Relaxed structures: I4/mmm HfH2(112) on F-43m BeS(100)

3 cells of HfH2(112) on 4 of BeS(100), with [1-10] along [001]; the film is strained by −0.3% and −0.4% in the plane and +0.6% along its normal. The learned potential PET-MAD placed the film on the substrate, for up to three pairs of terminations. DFT then relaxed up to 6 Å on each side of the interface, with the rest of the substrate held and the rest of the film rigid, and the same atoms of each slab alone.

The interface (32 Be, 42 H, 21 Hf and 32 S atoms), relaxed in r2SCAN+rVV10:
127
Lattice="3.4399 3.4399 0 -6.8798 6.8798 0 0 0 43.2" pbc="T T F"
Be 0 0.002 6.973
Be -3.439 3.442 6.973
S -0.003 1.859 7.138
S 0 5.022 7.139
S -3.442 5.299 7.138
S -3.439 8.462 7.139
Be 1.719 1.719 8.39
Be -1.721 5.159 8.39
Be 1.721 5.157 8.391
Be -1.719 8.596 8.391
S -1.726 3.438 9.615
S 1.726 3.439 9.615
S -5.165 6.878 9.615
S -1.714 6.878 9.615
Be 0 0 10.833
Be -3.44 3.44 10.833
Be 0 3.44 10.824
Be -3.439 6.88 10.824
S 0 1.72 12.028
S -3.44 5.16 12.028
S 0 5.16 12.028
S -3.44 8.6 12.028
Be -1.72 1.72 13.244
Be 1.72 1.72 13.244
Be -5.16 5.16 13.244
Be -1.72 5.16 13.244
S -1.72 3.44 14.46
S 1.72 3.44 14.46
S -5.16 6.88 14.46
S -1.72 6.88 14.46
Be 0 0 15.676
Be -3.44 3.44 15.676
Be 0 3.44 15.676
Be -3.44 6.88 15.676
S 0 1.72 16.893
S -3.44 5.16 16.893
S 0 5.16 16.893
S -3.44 8.6 16.893
Be -1.72 1.72 18.109
Be 1.72 1.72 18.109
Be -5.16 5.16 18.109
Be -1.72 5.16 18.109
S -1.72 3.44 19.325
S 1.72 3.44 19.325
S -5.16 6.88 19.325
S -1.72 6.88 19.325
Be -0.003 0.004 20.515
Be -3.443 3.448 20.546
Be -0.002 3.447 20.536
Be -3.435 6.878 20.528
S 0.012 1.71 21.727
S -3.448 8.607 21.717
S -3.434 5.179 21.765
S -0.02 5.167 21.759
Be 1.73 5.146 22.922
Be -5.187 5.197 22.919
Be -5.148 8.6 22.93
Be -1.728 5.173 23.02
S 1.748 3.422 24.12
S -1.707 3.39 24.153
S -5.21 6.877 24.246
S -1.747 6.985 24.155
Be 0.049 3.363 25.276
Be -3.436 7.045 25.321
H -3.402 8.481 26.122
Hf -0.172 0.22 26.284
H -0.385 2.281 26.296
H -2.782 4.684 26.364
Hf -4.76 4.944 26.357
H 1.229 4.142 26.469
H -0.918 6.436 26.523
Hf -2.401 2.688 26.565
H -5.188 6.849 26.684
H 0.595 1.263 27.965
H 2.361 3.022 27.998
Hf 0.351 3.295 28.01
Hf -1.984 5.633 27.969
H -3.996 5.861 28.043
H -2.225 7.661 28.023
Hf -4.229 7.898 27.964
H -1.663 3.632 28.101
H 0.035 5.312 28.098
H -5.2 7.169 29.636
H -3.499 8.866 29.642
Hf -0.331 0.553 29.656
H -0.615 2.571 29.677
Hf -2.622 2.846 29.708
H 1.075 4.269 29.661
H -2.912 4.877 29.657
Hf -4.921 5.138 29.686
H -1.216 6.563 29.653
H 0.396 1.543 31.295
H 2.121 3.269 31.296
Hf 0.112 3.553 31.295
H -1.897 3.836 31.295
H -0.172 5.562 31.296
Hf -2.181 5.846 31.295
H -4.19 6.13 31.295
H -2.465 7.856 31.296
Hf -4.475 8.139 31.295
Hf -0.576 0.802 32.884
H -0.833 2.828 32.925
Hf -2.869 3.095 32.884
H 0.841 4.5 32.922
H -3.126 5.121 32.925
Hf -5.162 5.389 32.884
H -1.453 6.793 32.922
H -5.42 7.414 32.925
H -3.746 9.086 32.922
H 0.228 1.814 34.474
H 1.854 3.443 34.474
H -2.065 4.107 34.474
H -0.439 5.736 34.474
H -4.358 6.4 34.474
H -2.732 8.03 34.474
Hf -0.1 3.77 34.624
Hf -2.393 6.063 34.624
Hf -4.686 8.356 34.624
Hf -0.804 1.033 35.893
Hf -3.098 3.326 35.893
Hf -5.391 5.62 35.893
H -1.086 3.007 36.298
H 0.664 4.746 36.297
H -3.379 5.3 36.298
H -1.63 7.039 36.297
H -5.672 7.593 36.298
H -3.923 9.332 36.297

The strained slab of I4/mmm HfH2(112) alone (42 H and 21 Hf atoms), relaxed in r2SCAN+rVV10:
63
Lattice="3.4399 3.4399 0 -6.8798 6.8798 0 0 0 23.04" pbc="T T F"
H -0.426 2.309 6.531
H 1.347 4.081 6.531
H -2.719 4.602 6.531
H -0.947 6.374 6.531
H -5.012 6.895 6.531
H -3.24 8.668 6.531
Hf -0.099 0.314 6.869
Hf -2.392 2.607 6.869
Hf -4.685 4.901 6.869
Hf 0.385 3.271 8.167
Hf -1.908 5.564 8.167
Hf -4.202 7.857 8.167
H 0.692 1.29 8.315
H 2.366 2.964 8.315
H -1.601 3.583 8.315
H 0.073 5.257 8.315
H -3.895 5.876 8.315
H -2.221 7.55 8.315
Hf -0.318 0.534 9.906
H -0.566 2.562 9.882
Hf -2.611 2.828 9.906
H 1.094 4.222 9.882
H -2.859 4.856 9.882
Hf -4.905 5.121 9.905
H -1.2 6.515 9.882
H -5.153 7.149 9.882
H -3.493 8.809 9.882
H 0.44 1.491 11.521
H 2.165 3.217 11.522
Hf 0.156 3.501 11.521
H -1.853 3.784 11.521
H -0.128 5.51 11.522
Hf -2.137 5.794 11.521
H -4.146 6.078 11.521
H -2.421 7.804 11.522
Hf -4.431 8.088 11.521
Hf -0.532 0.75 13.11
Hf -2.825 3.043 13.11
H 0.885 4.448 13.148
Hf -5.118 5.337 13.11
H -1.409 6.741 13.148
H -3.702 9.034 13.148
H -0.789 2.776 13.151
H -3.082 5.069 13.151
H -5.376 7.362 13.151
H 0.272 1.762 14.7
H 1.898 3.391 14.7
H -2.021 4.055 14.7
H -0.395 5.684 14.7
H -4.314 6.348 14.7
H -2.688 7.978 14.7
Hf -0.056 3.718 14.85
Hf -2.349 6.011 14.85
Hf -4.642 8.304 14.85
Hf -0.76 0.981 16.119
Hf -3.054 3.274 16.119
Hf -5.347 5.568 16.119
H -1.042 2.955 16.524
H 0.708 4.694 16.523
H -3.335 5.248 16.524
H -1.586 6.987 16.523
H -5.628 7.541 16.524
H -3.879 9.28 16.523

The interface (32 Be, 42 H, 21 Hf and 32 S atoms), relaxed in r2SCAN+rVV10:
127
Lattice="3.4399 3.4399 0 -6.8798 6.8798 0 0 0 44.8" pbc="T T F"
S -0.003 5.164 6.754
S -3.443 8.604 6.754
Be -1.294 5.158 8.178
Be 1.286 5.158 8.179
Be -4.734 8.598 8.178
Be -2.154 8.598 8.179
S -1.725 3.438 9.272
S 1.72 3.438 9.27
S -5.164 6.878 9.272
S -1.72 6.878 9.27
Be -0.002 0.022 10.497
Be -0.002 3.416 10.493
Be -3.442 3.462 10.497
Be -3.442 6.855 10.493
S 0 1.721 11.713
S -3.44 5.16 11.713
S 0 5.157 11.69
S -3.44 8.597 11.69
Be -1.72 1.72 12.91
Be 1.72 1.72 12.91
Be -5.16 5.16 12.91
Be -1.72 5.16 12.91
S -1.72 3.44 14.126
S 1.72 3.44 14.126
S -5.16 6.88 14.126
S -1.72 6.88 14.126
Be 0 0 15.342
Be -3.44 3.44 15.342
Be 0 3.44 15.342
Be -3.44 6.88 15.342
S 0 1.72 16.559
S -3.44 5.16 16.559
S 0 5.16 16.559
S -3.44 8.6 16.559
Be -1.72 1.72 17.775
Be 1.72 1.72 17.775
Be -5.16 5.16 17.775
Be -1.72 5.16 17.775
S -1.72 3.44 18.991
S 1.72 3.44 18.991
S -5.16 6.88 18.991
S -1.72 6.88 18.991
Be 0 0 20.207
Be -3.44 3.44 20.207
Be 0 3.44 20.207
Be -3.44 6.88 20.207
S -0.028 1.732 21.418
S -3.385 5.163 21.411
S 0.012 5.163 21.436
S -3.44 8.603 21.397
Be 1.699 1.701 22.602
Be -5.122 5.214 22.566
Be 1.706 5.146 22.662
Be -1.672 5.203 22.661
S -5.158 6.879 23.777
S -1.705 6.977 23.824
S 1.752 3.407 23.854
S -1.705 3.452 23.95
Be -3.479 4.027 24.85
Be 0.081 2.945 24.886
Be -3.462 7.353 25.022
Be -3.39 9.859 25.09
S -3.448 5.561 26.134
S 0.19 1.431 26.175
Hf -4.593 7.424 27.833
H -2.086 3.06 28.097
H -0.391 4.711 28.089
H 1.927 2.516 28.182
H -2.642 7.077 28.204
Hf -0.091 2.692 28.346
Hf -2.376 5.049 28.357
H -4.353 5.525 28.439
H 0.386 0.782 28.469
H -3.914 8.193 29.731
Hf 2.768 3.316 29.813
Hf 0.44 5.662 29.765
Hf -1.885 7.996 29.794
H -1.004 1.922 29.901
H 0.743 3.666 29.888
H -3.304 4.248 29.908
H -1.574 5.984 29.902
H -5.563 6.544 29.859
H 0.046 0.881 31.493
H 1.781 2.623 31.503
Hf -0.218 2.888 31.537
H -2.262 3.157 31.483
H -0.485 4.931 31.485
H -4.53 5.47 31.49
H -2.804 7.204 31.49
Hf -4.803 7.472 31.507
Hf -2.511 5.187 31.557
H -1.215 2.175 33.148
Hf 2.509 3.605 33.148
H 0.5 3.889 33.148
H -3.508 4.468 33.148
Hf 0.215 5.899 33.148
H -1.794 6.182 33.148
H -5.801 6.761 33.148
Hf -2.078 8.192 33.148
H -4.087 8.475 33.148
Hf -0.472 3.148 34.737
Hf -2.765 5.441 34.737
Hf -5.059 7.734 34.737
H -0.203 1.112 34.775
H 1.564 2.88 34.778
H -2.496 3.406 34.775
H -0.73 5.173 34.778
H -4.789 5.699 34.775
H -3.023 7.466 34.778
H -1.482 2.349 36.327
H 0.332 4.159 36.326
H -3.776 4.642 36.327
H -1.962 6.452 36.326
H -6.069 6.935 36.327
H -4.255 8.746 36.326
Hf 2.297 3.822 36.477
Hf 0.004 6.115 36.477
Hf -2.289 8.409 36.477
Hf -0.701 3.379 37.745
Hf -2.994 5.672 37.745
Hf -5.287 7.965 37.745
H -0.379 1.358 38.15
H -2.673 3.652 38.15
H -4.966 5.945 38.15
H 1.311 3.059 38.15
H -0.982 5.353 38.15
H -3.275 7.646 38.15
